Relaxed surfaces of FeSi2 (P4/mmm)

Miller indices refer to the conventional cell with roughly a = 2.7 Å, c = 5.1 Å. A slab's termination, or an adsorbate's site, needn't be the most stable one. Unless it was free, the lattice is the bulk crystal's, which may come from another functional.

A (101) slab (4 Fe and 8 Si atoms), relaxed in PBE:
12
Lattice="2.703 0 0 0 5.8066 0 0 0 22.406" pbc="T T F"
Si 1.351 0.623 7.154
Fe 0 4.729 7.738
Si 1.351 2.852 7.96
Si 1.351 5.157 9.529
Fe 0 3.244 9.97
Si 1.351 1.447 10.57
Si 1.351 3.875 11.836
Fe 0 2.078 12.436
Si 1.351 0.165 12.877
Si 1.351 2.47 14.446
Fe 0 0.593 14.668
Si 1.351 4.699 15.252

A (101) slab with C added as an adsorbate (1 C, 8 Fe and 16 Si atoms), relaxed in PBE with the first 14 atoms held:
25
Lattice="5.406 0 0 0 5.8066 0 0 0 22.406" pbc="T T F"
Si 1.351 0.623 5.904
Si 4.054 0.623 5.904
Fe 0 4.729 6.488
Fe 2.703 4.729 6.488
Si 1.351 2.852 6.71
Si 4.054 2.852 6.71
Si 1.351 5.157 8.279
Si 4.054 5.157 8.279
Fe 0 3.244 8.72
Fe 2.703 3.244 8.72
Si 1.351 1.447 9.32
Si 4.054 1.447 9.32
Si 1.351 3.875 10.586
Si 4.054 3.875 10.586
Fe 0 2.063 11.156
Fe 2.703 2.081 11.172
Si 1.343 0.162 11.663
Si 4.063 0.162 11.663
Si 1.357 2.524 13.116
Si 4.049 2.524 13.116
Fe 2.703 0.619 13.392
Fe 0 0.672 13.482
Si 1.485 4.665 14.175
Si 3.921 4.665 14.176
C 0 5.296 14.943

A (101) slab with O added as an adsorbate (8 Fe, 1 O and 16 Si atoms), relaxed in PBE with the first 14 atoms held:
25
Lattice="5.406 0 0 0 5.8066 0 0 0 22.406" pbc="T T F"
Si 1.351 0.623 5.904
Si 4.054 0.623 5.904
Fe 0 4.729 6.488
Fe 2.703 4.729 6.488
Si 1.351 2.852 6.71
Si 4.054 2.852 6.71
Si 1.351 5.157 8.279
Si 4.054 5.157 8.279
Fe 0 3.244 8.72
Fe 2.703 3.244 8.72
Si 1.351 1.447 9.32
Si 4.054 1.447 9.32
Si 1.351 3.875 10.586
Si 4.054 3.875 10.586
Fe 0.002 2.1 11.217
Fe 2.701 2.1 11.217
Si 1.351 0.146 11.623
Si 4.054 0.161 11.58
Si 1.351 2.365 13.189
Si 4.054 2.467 13.196
Fe 2.724 0.585 13.387
Fe 5.385 0.585 13.387
Si 4.054 4.718 13.932
Si 1.351 5.046 14.381
O 1.351 3.402 14.514

A (101) slab with O added as an adsorbate (8 Fe, 1 O and 16 Si atoms), relaxed in PBE with the first 14 atoms held:
25
Lattice="5.406 0 0 0 5.8066 0 0 0 22.406" pbc="T T F"
Si 1.351 0.623 5.904
Si 4.054 0.623 5.904
Fe 0 4.729 6.488
Fe 2.703 4.729 6.488
Si 1.351 2.852 6.71
Si 4.054 2.852 6.71
Si 1.351 5.157 8.279
Si 4.054 5.157 8.279
Fe 0 3.244 8.72
Fe 2.703 3.244 8.72
Si 1.351 1.447 9.32
Si 4.054 1.447 9.32
Si 1.351 3.875 10.586
Si 4.054 3.875 10.586
Fe 0 2.066 11.178
Fe 2.703 2.103 11.205
Si 1.357 0.162 11.63
Si 4.049 0.162 11.63
Si 1.355 2.528 13.17
Si 4.051 2.528 13.17
Fe 2.703 0.613 13.408
Fe 0 0.655 13.39
Si 1.402 4.726 14.091
Si 4.004 4.726 14.091
O 0 5.067 15.085

A (101) slab (8 Fe and 16 Si atoms), relaxed in PBE with the first 14 atoms held:
24
Lattice="5.406 0 0 0 5.8066 0 0 0 22.406" pbc="T T F"
Si 1.351 0.623 5.904
Si 4.054 0.623 5.904
Fe 0 4.729 6.488
Fe 2.703 4.729 6.488
Si 1.351 2.852 6.71
Si 4.054 2.852 6.71
Si 1.351 5.157 8.279
Si 4.054 5.157 8.279
Fe 0 3.244 8.72
Fe 2.703 3.244 8.72
Si 1.351 1.447 9.32
Si 4.054 1.447 9.32
Si 1.351 3.875 10.586
Si 4.054 3.875 10.586
Fe 0 2.076 11.184
Fe 2.703 2.076 11.184
Si 1.351 0.164 11.626
Si 4.054 0.164 11.625
Si 1.351 2.47 13.192
Si 4.054 2.469 13.193
Fe 0 0.592 13.421
Fe 2.703 0.592 13.421
Si 1.351 4.696 14.003
Si 4.054 4.696 13.999
